Relaxed point defects in Cs3Zn3PAs2 (Cmcm)

Each is one defect in a periodic cell, named by the atoms that it adds and removes. Nearby atoms may have rearranged, and its site needn't be the most stable one. Unless it was free, the lattice is the bulk crystal's, which may come from another functional.

One P vacancy (As12Cs18P5Zn18, charge +3), relaxed in r2SCAN:
53
Lattice="0 0 11.7788 6.2957 -10.8949 0 6.2957 10.8949 0" pbc="T T T"
Zn 6.295 -5.382 2.944
As 4.076 -4.811 2.928
Zn 4.302 -2.387 2.943
Zn 8.29 -2.384 2.944
As 10.505 -1.344 2.934
P 6.295 -1.228 2.943
Zn 2.693 0.863 2.944
Zn 9.894 0.861 2.945
Zn 6.295 1.073 2.945
As 4.302 2.485 2.928
Zn 4.316 4.892 2.945
Zn 8.273 4.893 2.945
P 6.294 6.053 2.943
Zn 6.297 8.345 2.944
As 8.516 -4.809 2.958
As 2.089 -1.344 2.954
As 8.287 2.486 2.972
Cs 4.187 -7.245 5.977
Cs 2.108 3.639 5.975
Cs 6.29 3.637 5.996
Cs 4.215 7.264 5.994
Cs 8.381 7.254 5.991
Cs 6.294 10.865 5.977
Cs 6.298 -3.582 6.052
Cs 4.261 -0.027 6.055
Cs 8.336 -0.031 6.056
Zn 6.291 -8.385 8.834
P 6.293 -6.041 8.835
Zn 4.251 -4.864 8.835
Zn 8.334 -4.863 8.834
As 4.188 -2.412 8.828
As 8.397 -2.412 8.839
Zn 2.034 -1.224 8.833
Zn 10.551 -1.225 8.835
Zn 6.292 -1.13 8.832
As 2.088 1.229 8.835
P 6.292 1.225 8.834
As 10.496 1.228 8.832
Zn 4.252 2.403 8.835
Zn 8.333 2.404 8.836
As 4.193 4.851 8.828
As 8.392 4.851 8.843
Zn 6.292 6.142 8.834
P 6.293 8.494 8.833
Cs 6.291 -3.581 11.615
Cs 4.251 -0.031 11.612
Cs 8.328 -0.025 11.612
Cs 8.403 -7.245 11.692
Cs 6.297 3.634 11.676
Cs 10.479 3.637 11.695
Cs 4.209 7.256 11.676
Cs 8.375 7.264 11.673
Cs 6.296 10.864 11.689

One P vacancy (As12Cs18P5Zn18, charge +1), relaxed in r2SCAN:
53
Lattice="0 0 11.7788 6.2957 -10.8949 0 6.2957 10.8949 0" pbc="T T T"
Zn 6.299 -6.075 2.944
As 4.197 -4.846 2.938
Zn 4.28 -2.384 2.944
Zn 8.307 -2.385 2.946
As 10.502 -1.26 2.94
P 6.295 -1.211 2.945
Zn 2.248 1.143 2.944
Zn 6.293 1.116 2.944
Zn 10.332 1.128 2.949
As 8.353 2.449 2.933
Zn 4.263 4.904 2.945
Zn 8.334 4.904 2.944
P 6.299 6.048 2.943
Zn 6.299 8.37 2.944
As 8.4 -4.846 2.951
As 2.088 -1.254 2.953
As 4.238 2.453 2.956
Cs 6.295 -3.635 5.912
Cs 4.222 -0.006 5.935
Cs 8.366 -0.012 5.94
Cs 2.096 3.63 5.904
Cs 6.306 3.637 5.913
Cs 10.488 3.634 5.91
Cs 4.212 7.259 5.92
Cs 8.388 7.253 5.926
Cs 6.295 10.89 5.905
Zn 6.291 -8.385 8.834
P 6.293 -6.039 8.832
Zn 4.257 -4.858 8.834
Zn 8.329 -4.857 8.835
As 4.193 -2.407 8.832
As 8.39 -2.407 8.836
Zn 2.035 -1.223 8.834
Zn 10.549 -1.226 8.833
Zn 6.29 -1.127 8.835
As 2.093 1.228 8.837
P 6.292 1.223 8.833
As 10.49 1.227 8.832
Zn 4.256 2.406 8.836
Zn 8.328 2.407 8.832
As 4.195 4.857 8.815
Zn 6.292 6.142 8.833
P 6.293 8.492 8.835
As 8.391 4.857 8.851
Cs 4.216 -0.009 11.733
Cs 8.36 -0.01 11.728
Cs 4.205 7.253 11.743
Cs 8.381 7.261 11.748
Cs 4.2 -7.266 11.767
Cs 6.293 -3.634 11.755
Cs 12.587 -0.003 11.766
Cs 2.103 3.639 11.754
Cs 6.284 3.637 11.754

One P vacancy (As12Cs18P5Zn18, charge -1), loosely relaxed in r2SCAN:
53
Lattice="0 0 11.7788 6.2957 -10.8949 0 6.2957 10.8949 0" pbc="T T T"
Cs 8.357 -7.318 0.01
Cs 0.059 0.013 0.032
Cs 4.212 -0.027 0.02
Zn 10.471 1.22 2.67
As 4.212 2.41 2.741
As 8.41 -4.876 2.911
Zn 4.257 -2.404 2.926
As 2.099 -1.245 2.909
P 6.292 -1.228 2.946
Zn 6.291 1.145 2.941
Zn 4.282 4.849 2.886
P 6.298 6.038 2.939
Zn 6.302 8.372 2.945
Zn 6.296 -6.088 2.95
As 4.187 -4.876 2.989
Zn 8.32 -2.404 2.954
As 10.492 -1.254 2.96
Zn 8.316 4.851 2.996
As 8.377 2.41 3.148
Zn 2.105 1.234 3.265
Cs 4.242 -7.313 5.873
Cs 8.416 -7.191 5.9
Cs 6.299 -3.634 5.893
Cs 4.187 0.009 5.891
Cs 8.376 -0.025 5.876
Cs 12.532 -0.002 5.858
Cs 6.224 3.637 5.893
Cs 4.233 7.242 5.899
Cs 8.379 7.282 5.902
Zn 6.294 -8.383 8.841
P 6.293 -6.036 8.835
Zn 4.254 -4.858 8.832
Zn 8.332 -4.858 8.83
As 4.195 -2.404 8.84
As 8.39 -2.403 8.829
Zn 2.036 -1.224 8.825
Zn 10.551 -1.222 8.843
Zn 6.291 -1.122 8.837
As 2.092 1.229 8.816
P 6.291 1.231 8.835
Zn 4.253 2.405 8.841
Zn 8.331 2.406 8.823
As 8.388 4.858 8.773
Zn 6.294 6.147 8.833
P 6.293 8.498 8.838
As 10.493 1.232 8.851
As 4.199 4.859 8.887
Cs 4.175 -7.199 11.763
Cs 6.288 -3.635 11.772
Cs 8.392 0.006 11.772
Cs 6.366 3.637 11.775
Cs 8.36 7.232 11.77
Cs 4.209 7.277 11.766

One P vacancy (As12Cs18P5Zn18, charge +2, atomic moments summing to 0.3 μB), relaxed in r2SCAN:
53
Lattice="0 0 11.7788 6.2957 -10.8949 0 6.2957 10.8949 0" pbc="T T T"
Zn 6.294 -5.764 2.945
As 4.136 -4.818 2.938
Zn 4.298 -2.383 2.946
Zn 8.293 -2.383 2.943
As 10.497 -1.305 2.938
P 6.295 -1.214 2.945
Zn 2.508 0.981 2.948
Zn 10.09 0.987 2.942
Zn 6.295 1.096 2.944
As 4.28 2.478 2.947
As 8.309 2.477 2.941
Zn 4.285 4.91 2.945
Zn 8.305 4.91 2.944
P 6.295 6.056 2.944
Zn 6.294 8.36 2.944
As 8.453 -4.819 2.951
As 2.093 -1.307 2.953
Cs 2.097 3.63 5.92
Cs 10.487 3.638 5.924
Cs 6.295 10.886 5.924
Cs 6.296 -3.615 5.969
Cs 4.246 -0.018 5.995
Cs 8.349 -0.021 5.995
Cs 6.301 3.641 5.955
Cs 4.212 7.262 5.957
Cs 8.383 7.254 5.96
Zn 6.291 -8.385 8.834
P 6.293 -6.042 8.834
Zn 4.256 -4.862 8.835
Zn 8.33 -4.86 8.834
As 4.19 -2.41 8.831
As 8.394 -2.41 8.836
Zn 2.033 -1.222 8.833
Zn 10.552 -1.224 8.836
Zn 6.291 -1.132 8.834
As 2.092 1.229 8.836
P 6.293 1.223 8.834
As 10.492 1.228 8.832
Zn 4.255 2.406 8.835
Zn 8.33 2.408 8.834
As 4.192 4.855 8.82
As 8.393 4.856 8.847
Zn 6.292 6.141 8.834
P 6.293 8.492 8.834
Cs 6.293 -3.615 11.699
Cs 4.239 -0.021 11.673
Cs 8.342 -0.018 11.674
Cs 2.102 3.639 11.742
Cs 6.288 3.641 11.713
Cs 4.206 7.256 11.709
Cs 8.378 7.263 11.71
Cs 6.293 10.886 11.745
Cs 10.491 3.63 11.75

One As vacancy (As11Cs18P6Zn18, charge +3), relaxed in r2SCAN:
53
Lattice="0 0 11.7788 6.2957 -10.8949 0 6.2957 10.8949 0" pbc="T T T"
P 6.18 -8.432 2.945
Zn 6.231 -6.121 2.943
As 4.2 -4.845 2.94
As 8.299 -4.85 2.941
Zn 4.277 -2.452 2.943
Zn 8.395 -2.412 2.943
As 2.139 -1.309 2.938
P 6.31 -1.345 2.945
As 10.499 -1.234 2.939
Zn 6.945 0.763 2.944
Zn 1.396 0.861 2.944
Zn 10.524 1.17 2.944
As 8.457 2.484 2.947
Zn 8.387 4.905 2.943
Zn 4.254 5.594 2.943
P 6.405 6.098 2.948
Zn 6.277 8.429 2.943
Cs 4.201 -7.262 5.983
Cs 8.358 -7.266 5.971
Cs 2.099 -3.628 5.983
Cs 6.299 -3.645 5.98
Cs 4.225 -0.015 5.968
Cs 6.298 3.648 5.962
Cs 10.504 -3.574 6.062
Cs 8.443 -0.031 6.061
Cs 12.547 -0.041 6.061
Zn 6.295 -8.391 8.833
P 6.298 -6.046 8.839
Zn 4.257 -4.862 8.833
Zn 8.332 -4.864 8.835
As 4.202 -2.405 8.83
As 8.383 -2.413 8.834
Zn 2.047 -1.23 8.833
Zn 10.548 -1.228 8.83
Zn 6.291 -1.123 8.833
As 2.104 1.223 8.834
P 6.291 1.228 8.832
As 10.491 1.231 8.828
Zn 4.256 2.404 8.833
Zn 8.328 2.409 8.831
As 4.196 4.85 8.83
As 8.387 4.854 8.828
Zn 6.297 6.139 8.832
P 6.299 8.487 8.832
Cs 10.498 -3.576 11.603
Cs 8.436 -0.027 11.602
Cs 12.539 -0.04 11.603
Cs 4.198 -7.265 11.683
Cs 8.361 -7.269 11.694
Cs 6.297 -3.642 11.684
Cs 4.227 -0.016 11.696
Cs 6.301 3.653 11.7
Cs 8.391 7.264 11.68

One As vacancy (As11Cs18P6Zn18, charge +1), relaxed in r2SCAN:
53
Lattice="0 0 11.7788 6.2957 -10.8949 0 6.2957 10.8949 0" pbc="T T T"
Cs 4.21 0.014 0
P 6.254 -8.443 2.924
Zn 6.297 -6.093 2.939
As 8.405 -4.854 2.938
As 4.194 -4.849 2.941
Zn 4.263 -2.424 2.945
Zn 8.352 -2.388 2.943
As 2.115 -1.245 2.941
P 6.287 -1.247 2.946
As 10.491 -1.216 2.94
Zn 6.541 1.028 2.948
Zn 1.816 1.126 2.94
Zn 10.558 1.213 2.946
Zn 4.257 4.907 2.949
Zn 8.332 4.907 2.941
P 6.291 6.048 2.947
Zn 6.272 8.405 2.941
As 8.434 2.452 2.959
Cs 4.221 -7.257 5.912
Cs 8.378 -7.27 5.897
Cs 6.304 -3.645 5.919
Cs 4.218 0.017 5.885
Cs 8.411 -0.014 5.945
Cs 12.578 -0.018 5.944
Cs 6.294 3.621 5.886
Cs 4.207 7.256 5.909
Cs 8.389 7.26 5.92
Zn 6.294 -8.386 8.833
P 6.296 -6.04 8.848
Zn 4.257 -4.858 8.835
Zn 8.335 -4.86 8.834
As 4.197 -2.402 8.83
As 8.392 -2.409 8.834
Zn 2.038 -1.225 8.832
Zn 10.551 -1.231 8.835
Zn 6.293 -1.123 8.835
As 2.1 1.226 8.835
P 6.295 1.224 8.833
As 10.493 1.226 8.829
Zn 4.258 2.405 8.835
Zn 8.333 2.408 8.831
As 4.197 4.853 8.829
As 8.391 4.857 8.82
Zn 6.291 6.139 8.832
P 6.295 8.487 8.832
Cs 6.292 -3.637 11.747
Cs 8.405 -0.013 11.713
Cs 12.572 -0.018 11.723
Cs 8.378 7.257 11.741
Cs 4.197 -7.258 11.751
Cs 8.381 -7.276 11.773
Cs 6.298 3.626 11.77
Cs 4.208 7.256 11.753

One As vacancy (As11Cs18P6Zn18, charge -1), loosely relaxed in r2SCAN:
53
Lattice="0 0 11.7788 6.2957 -10.8949 0 6.2957 10.8949 0" pbc="T T T"
Cs 8.404 -0.028 0.009
Cs 6.256 3.582 0.016
Cs 4.257 0.043 0.057
Zn 1.935 1.209 2.702
As 8.412 2.412 2.742
As 4.2 -4.849 2.942
Zn 4.27 -2.411 2.948
Zn 8.344 -2.406 2.915
P 6.306 -1.239 2.909
As 10.498 -1.235 2.943
Zn 10.547 1.236 2.944
Zn 4.251 4.921 2.943
Zn 8.355 4.857 2.9
P 6.308 6.015 2.907
Zn 6.275 -6.146 2.981
As 8.386 -4.879 2.988
As 2.1 -1.242 2.954
Zn 6.286 8.376 2.958
P 6.271 -8.487 3.148
Zn 6.394 1.111 3.22
Cs 2.109 -3.65 5.901
Cs 6.294 -3.618 5.906
Cs 4.161 0.008 5.853
Cs 8.389 -0.01 5.911
Cs 2.127 3.577 5.861
Cs 10.44 3.638 5.892
Cs 6.317 3.669 5.865
Cs 4.215 7.257 5.896
Cs 6.29 10.874 5.878
Zn 6.299 -8.382 8.819
P 6.295 -6.035 8.773
Zn 4.256 -4.854 8.831
Zn 8.339 -4.864 8.822
As 4.2 -2.395 8.843
As 8.39 -2.408 8.847
Zn 2.042 -1.225 8.833
Zn 10.55 -1.228 8.833
Zn 6.294 -1.119 8.848
As 2.099 1.23 8.849
P 6.295 1.23 8.825
As 10.495 1.234 8.831
Zn 4.258 2.404 8.833
Zn 8.334 2.406 8.83
As 4.201 4.853 8.823
Zn 6.293 6.141 8.84
P 6.295 8.493 8.825
As 8.39 4.857 8.876
Cs 4.271 -7.252 11.762
Cs 8.363 -7.216 11.776
Cs 6.278 -3.661 11.766
Cs 4.2 7.254 11.765
Cs 8.387 7.273 11.758
Cs 6.296 10.883 11.754

One As vacancy (As11Cs18P6Zn18, charge +2, atomic moments summing to 0.3 μB), relaxed in r2SCAN:
53
Lattice="0 0 11.7788 6.2957 -10.8949 0 6.2957 10.8949 0" pbc="T T T"
P 6.213 -8.426 2.931
Zn 6.268 -6.097 2.946
As 4.194 -4.847 2.94
As 8.346 -4.835 2.938
Zn 4.262 -2.44 2.945
Zn 8.368 -2.391 2.943
As 2.119 -1.28 2.94
P 6.292 -1.301 2.945
As 10.49 -1.225 2.939
Zn 6.796 0.873 2.945
Zn 1.589 0.989 2.94
Zn 10.553 1.186 2.944
Zn 8.354 4.912 2.944
Zn 4.25 5.219 2.943
P 6.345 6.081 2.947
Zn 6.266 8.418 2.945
As 8.469 2.475 2.956
Cs 4.215 -7.254 5.942
Cs 8.371 -7.27 5.912
Cs 6.3 -3.642 5.944
Cs 4.22 0.008 5.909
Cs 6.292 3.63 5.904
Cs 8.389 7.263 5.945
Cs 10.502 -3.611 5.967
Cs 8.431 -0.024 5.998
Cs 12.561 -0.032 5.993
Zn 6.297 -8.386 8.83
P 6.297 -6.041 8.845
Zn 4.257 -4.858 8.833
Zn 8.334 -4.863 8.835
As 4.197 -2.401 8.83
As 8.388 -2.412 8.834
Zn 2.041 -1.227 8.836
Zn 10.549 -1.231 8.834
Zn 6.291 -1.123 8.826
As 2.102 1.225 8.835
P 6.294 1.225 8.832
As 10.492 1.231 8.828
Zn 4.258 2.405 8.835
Zn 8.33 2.411 8.839
As 4.196 4.851 8.829
As 8.389 4.856 8.823
Zn 6.292 6.136 8.832
P 6.296 8.484 8.832
Cs 4.198 -7.257 11.721
Cs 6.293 -3.638 11.722
Cs 10.5 -3.613 11.696
Cs 8.425 -0.019 11.662
Cs 12.553 -0.032 11.67
Cs 8.382 7.261 11.715
Cs 8.376 -7.273 11.756
Cs 4.215 0.007 11.753
Cs 6.297 3.633 11.755

One Zn vacancy (As12Cs18P6Zn17, charge -2), relaxed in r2SCAN:
53
Lattice="0 0 11.7788 6.2957 -10.8949 0 6.2957 10.8949 0" pbc="T T T"
Cs 4.191 0.003 0.041
Cs 8.395 0.008 0.037
Cs 6.298 3.652 0.046
Cs 4.202 7.259 0.023
Cs 8.384 7.263 0.024
Cs 6.288 10.871 0.019
Cs 6.299 -3.711 0.151
Cs 4.353 -7.206 0.253
Cs 8.242 -7.204 0.252
P 6.292 -8.555 2.938
As 4.231 -4.849 2.938
As 8.363 -4.844 2.944
Zn 4.223 -2.452 2.943
Zn 8.368 -2.448 2.942
As 2.104 -1.255 2.947
As 10.488 -1.255 2.94
P 6.294 -1.222 2.943
Zn 6.293 1.141 2.942
Zn 1.961 1.16 2.941
Zn 10.625 1.159 2.943
As 4.171 2.413 2.939
As 8.417 2.411 2.943
Zn 4.215 4.948 2.943
Zn 8.377 4.945 2.941
P 6.297 6.022 2.941
Zn 6.297 8.364 2.943
Cs 4.34 -7.209 5.634
Cs 8.226 -7.202 5.62
Cs 6.29 -3.709 5.733
Cs 4.191 0.01 5.846
Cs 8.394 0.004 5.845
Cs 6.286 3.652 5.837
Cs 4.204 7.263 5.861
Cs 8.388 7.256 5.861
Cs 6.299 10.875 5.864
Zn 6.291 -8.366 8.832
P 6.289 -6.034 8.829
Zn 4.26 -4.865 8.833
Zn 8.318 -4.866 8.83
As 4.2 -2.407 8.829
As 8.383 -2.407 8.834
Zn 2.038 -1.218 8.835
Zn 10.545 -1.22 8.83
Zn 6.29 -1.12 8.833
As 2.087 1.237 8.838
P 6.292 1.233 8.832
As 10.496 1.236 8.825
Zn 4.241 2.412 8.833
Zn 8.343 2.413 8.831
As 4.183 4.855 8.831
As 8.398 4.855 8.832
Zn 6.289 6.134 8.832
P 6.292 8.487 8.831

One Zn vacancy (As12Cs18P6Zn17, charge -1, atomic moments summing to 0.6 μB), loosely relaxed in r2SCAN:
53
Lattice="0 0 11.7788 6.2957 -10.8949 0 6.2957 10.8949 0" pbc="T T T"
Cs 4.206 -0.002 0
Cs 6.295 3.652 0.021
Cs 6.298 -3.707 0.106
Cs 4.324 -7.216 0.165
Cs 8.276 -7.213 0.159
P 6.292 -8.733 2.939
As 4.195 -4.832 2.938
As 8.407 -4.821 2.944
Zn 4.241 -2.419 2.942
Zn 8.345 -2.407 2.944
As 2.095 -1.254 2.945
As 10.498 -1.254 2.939
P 6.293 -1.22 2.943
Zn 6.293 1.128 2.942
Zn 2.077 1.18 2.942
Zn 10.504 1.183 2.944
As 4.206 2.426 2.941
As 8.379 2.427 2.941
Zn 4.23 4.957 2.944
Zn 8.363 4.961 2.944
P 6.296 6.043 2.941
Zn 6.297 8.38 2.944
Cs 4.308 -7.216 5.724
Cs 8.259 -7.213 5.714
Cs 6.29 -3.706 5.777
Cs 4.206 0.005 5.886
Cs 8.379 0 5.885
Cs 6.291 3.652 5.861
Cs 4.205 7.262 5.89
Cs 8.389 7.259 5.89
Cs 6.298 10.86 5.912
Zn 6.29 -8.37 8.834
P 6.29 -6.036 8.83
Zn 4.264 -4.861 8.834
Zn 8.317 -4.86 8.834
As 4.198 -2.406 8.83
As 8.383 -2.406 8.832
Zn 2.039 -1.218 8.832
Zn 10.545 -1.221 8.832
Zn 6.289 -1.123 8.832
As 2.09 1.24 8.838
P 6.292 1.231 8.832
As 10.492 1.238 8.824
Zn 4.245 2.414 8.834
Zn 8.338 2.416 8.833
As 4.18 4.857 8.828
As 8.401 4.858 8.834
Zn 6.29 6.133 8.832
P 6.293 8.486 8.831
Cs 6.289 10.858 11.748
Cs 8.379 0.005 11.773
Cs 4.202 7.261 11.77
Cs 8.386 7.261 11.772

One interstitial P atom (As12Cs18P7Zn18, charge +1), loosely relaxed in r2SCAN:
55
Lattice="0 0 11.7788 6.2957 -10.8949 0 6.2957 10.8949 0" pbc="T T T"
Cs 4.407 -7.299 0.033
P 7.596 -8.385 2.158
Zn 2.346 0.664 2.831
As 4.135 -4.86 2.859
As 8.368 -4.791 2.909
Zn 4.357 -2.488 2.943
P 6.293 -1.222 2.944
As 10.5 -1.221 2.905
Zn 6.28 1.081 2.915
As 4.132 2.467 2.93
As 8.326 2.452 2.913
Zn 4.186 4.93 2.941
Zn 8.287 4.897 2.935
P 6.238 6.013 2.933
Zn 8.337 -2.369 2.95
Zn 10.422 1.169 3.038
Zn 6.23 8.323 2.958
Zn 6.236 -5.962 3.072
As 2.143 -1.565 3.151
P 5.995 -8.288 3.546
Cs 6.288 -3.605 5.909
Cs 10.514 -3.538 5.879
Cs 4.247 -0.008 5.947
Cs 8.396 0.025 5.948
Cs 2.139 3.631 5.876
Cs 6.352 3.644 5.895
Cs 0.055 -0.054 5.97
Cs 10.342 3.751 6.046
Cs 8.394 7.177 5.996
As 4.271 4.931 8.585
P 6.336 -5.986 8.749
Zn 8.372 -4.775 8.695
Zn 6.339 -8.339 8.809
As 4.221 -2.37 8.84
As 8.428 -2.347 8.834
Zn 2.073 -1.173 8.834
Zn 10.595 -1.176 8.82
Zn 6.316 -1.093 8.833
As 2.148 1.286 8.824
P 6.339 1.258 8.836
As 10.534 1.27 8.842
Zn 4.325 2.461 8.762
Zn 6.347 6.19 8.833
Zn 4.296 -4.82 8.876
Zn 8.373 2.445 8.872
P 6.336 8.533 8.855
As 8.434 4.89 8.974
Cs 2.378 4.006 11.344
Cs 6.315 -3.614 11.747
Cs 0.02 -0.003 11.749
Cs 4.196 0.046 11.684
Cs 8.396 0.032 11.737
Cs 6.293 3.679 11.73
Cs 4.241 7.337 11.725
Cs 2.1 -3.59 11.755

One interstitial P atom (As12Cs18P7Zn18, charge -1), loosely relaxed in r2SCAN:
55
Lattice="0 0 11.7788 6.2957 -10.8949 0 6.2957 10.8949 0" pbc="T T T"
Cs 6.309 -3.726 0.009
Cs 4.15 0.024 0.013
Cs 8.48 0.029 0.015
P 6.317 -8.506 1.797
Zn 6.32 -6.272 2.908
As 4.21 -4.898 2.901
As 8.425 -4.894 2.901
Zn 4.267 -2.439 2.895
Zn 8.363 -2.432 2.903
As 2.102 -1.237 2.903
P 6.313 -1.245 2.904
As 10.534 -1.242 2.907
Zn 6.322 1.116 2.91
Zn 1.959 1.273 2.895
Zn 10.668 1.266 2.906
As 4.214 2.402 2.899
As 8.421 2.407 2.908
Zn 4.284 4.842 2.897
Zn 8.348 4.848 2.897
P 6.314 6.03 2.906
Zn 6.321 8.37 2.908
P 6.31 -8.506 4.019
Cs 6.311 -3.731 5.797
Cs 2.109 -3.643 5.844
Cs 4.14 0.03 5.789
Cs 8.472 0.023 5.796
Cs 6.309 3.632 5.847
Cs 4.216 7.253 5.84
Cs 2.316 3.742 5.97
Cs 10.301 3.747 5.973
Cs 6.311 10.608 5.965
Zn 6.313 -8.394 8.793
P 6.309 -6.04 8.791
Zn 8.345 -4.854 8.783
Zn 4.276 -4.845 8.787
As 4.218 -2.402 8.785
As 8.397 -2.412 8.796
Zn 2.058 -1.238 8.796
Zn 10.547 -1.237 8.788
Zn 6.312 -1.12 8.79
As 2.119 1.217 8.802
P 6.316 1.219 8.793
As 10.507 1.217 8.787
Zn 4.287 2.395 8.791
Zn 8.346 2.397 8.799
As 4.239 4.868 8.788
As 8.388 4.868 8.804
Zn 6.312 6.14 8.796
P 6.302 8.463 8.791
Cs 10.304 3.745 11.609
Cs 2.325 3.751 11.612
Cs 6.31 10.616 11.629
Cs 2.11 -3.648 11.744
Cs 6.315 3.634 11.739
Cs 4.214 7.248 11.742

One interstitial P atom (As12Cs18P7Zn18, charge -3), relaxed in r2SCAN:
55
Lattice="0 0 11.7788 6.2957 -10.8949 0 6.2957 10.8949 0" pbc="T T T"
Cs 4.212 0.004 0.028
Cs 8.378 0.007 0.023
Cs 6.295 3.664 0.042
Cs 6.304 -3.332 0.144
Cs 2.33 3.472 0.141
Cs 10.258 3.46 0.137
P 6.297 -8.519 3.006
Zn 6.3 -6.151 3.011
As 4.19 -4.856 2.991
As 8.409 -4.855 3.012
Zn 4.247 -2.411 3.01
Zn 8.35 -2.409 3.006
As 2.093 -1.241 3.003
P 6.298 -1.204 3.004
As 10.503 -1.239 3.006
Zn 6.298 1.113 3.006
Zn 2.028 1.199 3.003
Zn 10.564 1.202 3.012
As 4.231 2.38 3.006
As 8.363 2.382 3.003
Zn 4.256 4.867 3.009
Zn 8.34 4.869 3.01
P 6.297 6.031 3.005
Zn 6.298 8.366 3.004
Cs 6.293 -3.329 5.866
Cs 2.339 3.457 5.864
Cs 10.256 3.463 5.865
Cs 4.211 0.005 5.982
Cs 8.374 0.006 5.983
Cs 6.297 3.664 5.966
Cs 6.304 -10.769 6.052
Cs 2.242 -3.7 6.07
Cs 10.354 -3.702 6.064
P 6.307 -6.041 7.378
Zn 6.294 -7.992 8.9
Zn 4.626 -5.057 8.892
Zn 7.965 -5.054 8.896
As 4.24 -2.432 8.898
As 8.347 -2.43 8.887
Zn 2.075 -1.206 8.899
Zn 10.511 -1.203 8.893
Zn 6.293 -1.103 8.897
P 6.292 1.248 8.895
As 2.076 1.268 8.896
As 10.508 1.271 8.891
Zn 4.253 2.418 8.894
Zn 8.331 2.42 8.896
As 4.144 4.86 8.889
As 8.445 4.859 8.895
Zn 6.294 6.092 8.894
P 6.292 8.487 8.891
P 6.282 -6.034 10.414
Cs 6.285 -10.773 11.736
Cs 2.247 -3.707 11.724
Cs 10.349 -3.696 11.722

One interstitial P atom (As12Cs18P7Zn18, charge +2, atomic moments summing to 0.4 μB), loosely relaxed in r2SCAN:
55
Lattice="0 0 11.7788 6.2957 -10.8949 0 6.2957 10.8949 0" pbc="T T T"
P 6.321 -8.505 2.945
P 8.358 -7.303 2.908
Zn 6.133 -6.037 2.941
As 4.119 -4.817 2.922
As 8.396 -4.803 2.928
Zn 4.273 -2.404 2.939
Zn 8.353 -2.233 2.945
As 2.101 -1.323 2.938
P 6.283 -1.237 2.933
As 10.529 -1.229 2.93
Zn 2.052 1.027 2.942
Zn 6.444 1.049 2.922
Zn 10.48 1.174 2.929
As 4.238 2.346 2.937
As 8.412 2.435 2.926
Zn 4.362 4.894 2.941
Zn 8.313 4.851 2.944
P 6.324 6.058 2.943
Zn 6.286 8.371 2.94
Cs 4.198 -7.254 5.933
Cs 6.294 -3.616 5.918
Cs 4.219 -0.017 5.933
Cs 6.308 3.627 5.937
Cs 4.212 7.277 5.926
Cs 8.381 7.256 5.94
Cs 6.302 10.879 5.932
Cs 8.398 0.008 5.962
Cs 2.102 3.641 6.168
Zn 6.269 -8.393 8.811
P 6.285 -6.024 8.8
Zn 4.251 -4.853 8.828
Zn 8.328 -4.814 8.814
As 4.199 -2.407 8.822
As 8.392 -2.386 8.821
Zn 2.042 -1.234 8.827
Zn 10.56 -1.224 8.831
Zn 6.285 -1.122 8.825
As 2.099 1.21 8.818
P 6.302 1.223 8.825
As 10.487 1.227 8.817
Zn 4.28 2.4 8.825
Zn 8.331 2.416 8.833
As 4.212 4.877 8.816
As 8.393 4.858 8.826
Zn 6.304 6.149 8.827
P 6.296 8.493 8.825
Cs 8.372 -7.238 11.437
Cs 4.204 -7.255 11.697
Cs 6.293 -3.619 11.71
Cs 4.211 -0.01 11.712
Cs 8.392 0.009 11.676
Cs 6.295 3.63 11.706
Cs 4.209 7.271 11.713
Cs 8.374 7.262 11.698
Cs 6.3 10.884 11.709

One interstitial As atom (As13Cs18P6Zn18, charge +1), loosely relaxed in r2SCAN:
55
Lattice="0 0 11.7788 6.2957 -10.8949 0 6.2957 10.8949 0" pbc="T T T"
Cs 6.41 -3.725 0.003
Cs 8.342 7.208 0.018
As 3.356 4.4 1.914
P 6.252 -8.484 2.815
As 2.185 -1.185 2.832
As 10.54 -1.228 2.83
Zn 1.909 1.177 2.838
Zn 10.53 1.23 2.85
As 8.396 2.471 2.817
Zn 6.25 -6.163 2.932
As 4.279 -4.803 2.899
Zn 4.308 -2.378 2.882
Zn 8.39 -2.328 2.915
P 6.324 -1.183 2.916
Zn 6.366 1.168 2.867
As 4.064 2.276 2.949
Zn 4.994 5.55 2.917
Zn 8.496 4.893 3.011
Zn 6.407 8.538 3.007
As 8.31 -4.838 3.262
P 6.804 6.352 3.703
Cs 2.151 3.581 5.805
Cs 10.448 3.636 5.832
Cs 6.284 10.83 5.824
Cs 6.293 -3.564 5.93
Cs 4.276 -0.045 5.875
Cs 8.401 0.01 5.876
Cs 6.266 3.596 5.913
Cs 10.518 -3.53 6.025
Cs 2.409 -3.441 6.113
As 2.089 1.157 8.542
Zn 6.236 -8.443 8.574
P 6.256 -6.064 8.593
Zn 8.294 -4.88 8.745
Zn 4.236 2.374 8.729
Zn 4.256 -4.874 8.842
As 8.381 -2.418 8.844
Zn 2.045 -1.255 8.849
Zn 10.551 -1.235 8.818
P 6.28 1.206 8.771
As 10.458 1.208 8.754
Zn 8.302 2.405 8.772
As 4.155 4.827 8.795
As 8.38 4.848 8.801
Zn 6.279 6.111 8.808
Zn 6.294 -1.137 8.858
P 6.294 8.465 8.889
As 4.223 -2.424 9.046
Cs 7.879 -7.624 11.253
Cs 10.446 -3.632 11.636
Cs 4.212 0.045 11.713
Cs 8.379 0.018 11.688
Cs 6.23 3.592 11.67
Cs 10.441 3.668 11.692
Cs 6.268 10.823 11.695
